Relaxed crystal structures

Sc4Ni2In3Si (I4/mmm), relaxed in r2SCAN:
{"group": "I4/mmm", "cell": {"a": 4.574, "c": 19.181}, "sites": [["Sc", "8g", 0, 0.5, 0.0951], ["Ni", "4e", 0, 0, 0.1616], ["In", "2a", 0, 0, 0], ["In", "4d", 0, 0.5, 0.25], ["Si", "2b", 0, 0, 0.5]]}

Sc4Ni2In3Si (P-62m), relaxed in r2SCAN:
{"group": "P-62m", "cell": {"a": 13.618, "c": 3.537}, "sites": [["Sc", "3g", 0.2339, 0, 0.5], ["Sc", "3g", 0.6975, 0, 0.5], ["Sc", "6k", 0.5677, 0.1553, 0.5], ["Ni", "1b", 0, 0, 0.5], ["Ni", "2c", "1/3", "2/3", 0], ["Ni", "3f", 0.5598, 0, 0], ["Si", "3f", 0.3899, 0, 0], ["In", "3f", 0.8667, 0, 0], ["In", "6j", 0.4288, 0.2259, 0]]}

Sc4Ni2In3Si (Pm), relaxed in r2SCAN:
{"group": "Pm", "cell": {"a": 7.302, "b": 3.473, "c": 7.474, "beta": 93.08}, "sites": [["Sc", "1b", 0.17, 0.5, 0.685], ["Sc", "1b", 0.7898, 0.5, 0.3389], ["Sc", "1b", 0.3489, 0.5, 0.1306], ["Sc", "1b", 0.6807, 0.5, 0.8002], ["In", "1a", 1.0075, 0, 0.9699], ["In", "1a", 0.4936, 0, 0.5122], ["In", "1a", 0.1193, 0, 0.3574], ["Ni", "1a", 0.876, 0, 0.6069], ["Ni", "1a", 0.3962, 0, 0.8708], ["Si", "1a", 0.6365, 0, 0.0885]]}

Sc4Ni2In3Si (Amm2), relaxed in r2SCAN:
{"group": "Amm2", "cell": {"a": 3.425, "b": 17.735, "c": 12.512}, "sites": [["Sc", "2b", 0.5, 0, 0], ["Sc", "4e", 0.5, 0.1502, 0.2271], ["Sc", "4e", 0.5, 0.2027, 0.5085], ["Sc", "2b", 0.5, 0, 0.5863], ["Sc", "4e", 0.5, 0.1518, 0.7909], ["Ni", "4d", 0, 0.1127, 0.6296], ["Si", "4d", 0, 0.2386, 0.6704], ["Ni", "4d", 0, 0.2671, 0.8478], ["In", "2a", 0, 0, 0.7869], ["In", "4d", 0, 0.1503, 0.0025], ["In", "2a", 0, 0, 0.2026], ["In", "4d", 0, 0.084, 0.4121]]}

Sc4Ni2In3Si (Pmm2), relaxed in r2SCAN:
{"group": "Pmm2", "cell": {"a": 3.265, "b": 4.143, "c": 13.979}, "sites": [["Sc", "1c", 0.5, 0, 0], ["Sc", "1d", 0.5, 0.5, 0.2332], ["Sc", "1c", 0.5, 0, 0.5187], ["Sc", "1c", 0.5, 0, 0.756], ["Ni", "1b", 0, 0.5, 0.0743], ["Si", "1a", 0, 0, 0.1576], ["Ni", "1a", 0, 0, 0.3174], ["In", "1b", 0, 0.5, 0.4201], ["In", "1b", 0, 0.5, 0.6395], ["In", "1b", 0, 0.5, 0.88]]}

Sc4Ni2In3Si (Pmma), relaxed in r2SCAN:
{"group": "Pmma", "cell": {"a": 19.885, "b": 3.527, "c": 11.039}, "sites": [["Sc", "2f", 0.25, 0.5, 0.2074], ["Sc", "2f", 0.25, 0.5, 0.8744], ["Sc", "4j", 0.0734, 0.5, 0.3279], ["Sc", "4j", 0.1122, 0.5, 0.6682], ["Sc", "4j", 0.0903, 0.5, 1.0127], ["Si", "4i", 0.1921, 0, 0.0335], ["Ni", "4i", 0.132, 0, 0.2022], ["Ni", "4i", 0.1455, 0, 0.8391], ["In", "2e", 0.25, 0, 0.6633], ["In", "4i", 0.1748, 0, 0.4352], ["In", "2c", 0, 0, 0.5], ["In", "4i", 0.9892, 0, 0.1681]]}

Sc4Ni2In3Si (P2/m), relaxed in r2SCAN:
{"group": "P2/m", "cell": {"a": 10.885, "b": 3.431, "c": 21.615, "beta": 109.76}, "sites": [["Sc", "2n", 0.5246, 0.5, 0.0878], ["Sc", "2n", 0.9032, 0.5, 0.1273], ["Sc", "2n", 0.1658, 0.5, 0.0643], ["Sc", "2n", 0.2384, 0.5, 0.2422], ["Sc", "2n", 0.602, 0.5, 0.276], ["Sc", "2n", 0.1121, 0.5, 0.3806], ["Sc", "2n", 0.4713, 0.5, 0.4085], ["Sc", "2n", 0.8382, 0.5, 0.4504], ["In", "2m", 0.7281, 0, 0.1894], ["In", "2m", 0.0219, 0, 0.2519], ["In", "2m", 0.8514, 0, 0.3373], ["In", "2m", 0.3791, 0, 0.1647], ["In", "2m", 0.3186, 0, 0.4828], ["In", "2m", 0.6814, 0, 0.0162], ["Ni", "2m", 0.1063, 0, 0.1453], ["Ni", "2m", 0.2697, 0, 0.3467], ["Ni", "2m", 0.6429, 0, 0.3799], ["Ni", "2m", 0.0432, 0, 0.4547], ["Si", "2m", 0.4372, 0, 0.3052], ["Si", "2m", 0.9539, 0, 0.0417]]}

Sc4Ni2In3Si (Pmc21), relaxed in r2SCAN:
{"group": "Pmc2_1", "cell": {"a": 3.505, "b": 7.189, "c": 15.188}, "sites": [["Sc", "2b", 0.5, -0.0208, 0.025], ["Sc", "2b", 0.5, 0.488, 0.9643], ["Sc", "2b", 0.5, 0.1948, 0.2917], ["Sc", "2b", 0.5, 0.3696, 0.7155], ["In", "2a", 0, 0.9531, 0.1839], ["Ni", "2a", 0, 0.6904, 0.0697], ["Si", "2a", 0, 0.7735, 0.927], ["Ni", "2a", 0, 0.5425, 0.8198], ["In", "2a", 0, 0.1723, 0.8739], ["In", "2a", 0, 0.3384, 0.1262]]}

Sc4Ni2In3Si (Amm2), relaxed in r2SCAN:
{"group": "Amm2", "cell": {"a": 3.399, "b": 18.079, "c": 31.264}, "sites": [["Sc", "2b", 0.5, 0, 0.3333], ["Sc", "2b", 0.5, 0, 0.131], ["Sc", "4e", 0.5, 0.303, 0.4345], ["Sc", "4e", 0.5, 0.1045, 0.2278], ["Sc", "4e", 0.5, 0.2101, 0.3339], ["Sc", "4e", 0.5, 0.1056, 0.4379], ["Si", "2a", 0, 0, 0.2624], ["Si", "4d", 0, 0.1059, 0.3687], ["Ni", "2a", 0, 0, 0.4092], ["Ni", "4d", 0, 0.1124, 0.2957], ["Ni", "2a", 0, 0, 0.1895], ["Ni", "4d", 0, 0.2154, 0.4049], ["Sc", "2b", 0.5, 0, 0.6604], ["Sc", "2b", 0.5, 0, 0.9021], ["Sc", "4e", 0.5, 0.354, 0.5477], ["Sc", "4e", 0.5, 0.1082, 0.7721], ["Sc", "4e", 0.5, 0.211, 0.6676], ["Sc", "4e", 0.5, 0.0997, 0.5622], ["Ni", "2a", 0, 0, 0.7406], ["Ni", "4d", 0, 0.1145, 0.6307], ["Ni", "2a", 0, 0, 0.5891], ["Si", "4d", 0, 0.1064, 0.7026], ["In", "2a", 0, 0, 0.8236], ["In", "4d", 0, 0.2363, 0.5873], ["In", "2a", 0, 0, 0.4983], ["In", "4d", 0, 0.2112, 0.4953], ["In", "4d", 0, 0.2445, 0.252], ["In", "4d", 0, 0.3496, 0.3588], ["In", "4d", 0, 0.1365, 0.1454], ["In", "2a", 0, 0, 0.0534], ["In", "4d", 0, 0.0802, 0.9724]]}

Sc4Ni2In3Si (Cmmm), relaxed in r2SCAN:
{"group": "Cmmm", "cell": {"a": 39.313, "b": 17.292, "c": 3.404}, "sites": [["Sc", "4j", 0, 0.1018, 0.5], ["Sc", "4j", 0, 0.2875, 0.5], ["Sc", "8q", 0.101, 0.1104, 0.5], ["Sc", "8q", 0.0988, 0.3306, 0.5], ["Sc", "4h", 0.1826, 0, 0.5], ["Sc", "8q", 0.1826, 0.2164, 0.5], ["Sc", "8q", 0.2684, 0.1045, 0.5], ["Sc", "4h", 0.3443, 0, 0.5], ["Ni", "4g", 0.1236, 0, 0], ["Ni", "8p", 0.2132, 0.1171, 0], ["Ni", "4g", 0.2977, 0, 0], ["Ni", "8p", 0.1239, 0.2289, 0], ["Si", "4g", 0.2391, 0, 0], ["Si", "8p", 0.1548, 0.1125, 0], ["In", "4g", 0.0531, 0, 0], ["In", "8p", 0.054, 0.2109, 0], ["In", "4e", 0.25, 0.25, 0], ["In", "8p", 0.3347, 0.1422, 0], ["In", "8p", 0.0372, 0.4011, 0], ["In", "4g", 0.4056, 0, 0]]}

Sc4Ni2In3Si (Pmm2), relaxed in r2SCAN:
{"group": "Pmm2", "cell": {"a": 6.549, "b": 4.14, "c": 13.94}, "sites": [["Sc", "1a", 0, 0, -0.0064], ["Sc", "1c", 0.5, 0, 1.004], ["Sc", "1b", 0, 0.5, 0.2429], ["Sc", "1d", 0.5, 0.5, 0.2229], ["Sc", "1a", 0, 0, 0.5094], ["Sc", "1c", 0.5, 0, 0.5237], ["Sc", "1a", 0, 0, 0.7531], ["Sc", "1c", 0.5, 0, 0.757], ["Ni", "2f", 0.2278, 0.5, 0.0747], ["Si", "2e", 0.2261, 0, 0.1581], ["Ni", "2e", 0.2909, 0, 0.3156], ["In", "2f", 0.2647, 0.5, 0.4184], ["In", "2f", 0.246, 0.5, 0.6383], ["In", "2f", 0.2528, 0.5, 0.8796]]}

Sc4Ni2In3Si (P2/m), relaxed in r2SCAN:
{"group": "P2/m", "cell": {"a": 7.091, "b": 3.475, "c": 30.6, "beta": 92.43}, "sites": [["Sc", "2m", 0.0155, 0, 0.0534], ["Sc", "2m", 0.2058, 0, 0.1597], ["Sc", "2m", 0.244, 0, 0.391], ["Sc", "2m", 0.2499, 0, 0.4955], ["Sc", "2m", 0.3053, 0, 0.6413], ["Sc", "2m", 0.3318, 0, 0.7974], ["Sc", "2m", 0.3214, 0, 0.2797], ["Sc", "2m", 0.475, 0, 0.9253], ["Ni", "2m", 0.1488, 0, 0.7199], ["Ni", "2n", 0.2434, 0.5, 0.0912], ["Ni", "2n", 0.4021, 0.5, 0.2175], ["Ni", "2n", 0.4296, 0.5, 0.3452], ["In", "2n", 0.0229, 0.5, 0.2276], ["In", "2n", 0.0359, 0.5, 0.33], ["In", "2n", 0.0441, 0.5, 0.5626], ["In", "2n", 0.1357, 0.5, 0.8741], ["In", "2n", 0.2879, 0.5, 0.0024], ["In", "2n", 0.4701, 0.5, 0.5632], ["Si", "2n", 0.3675, 0.5, 0.7192], ["Si", "2n", 0.4876, 0.5, 0.1443]]}
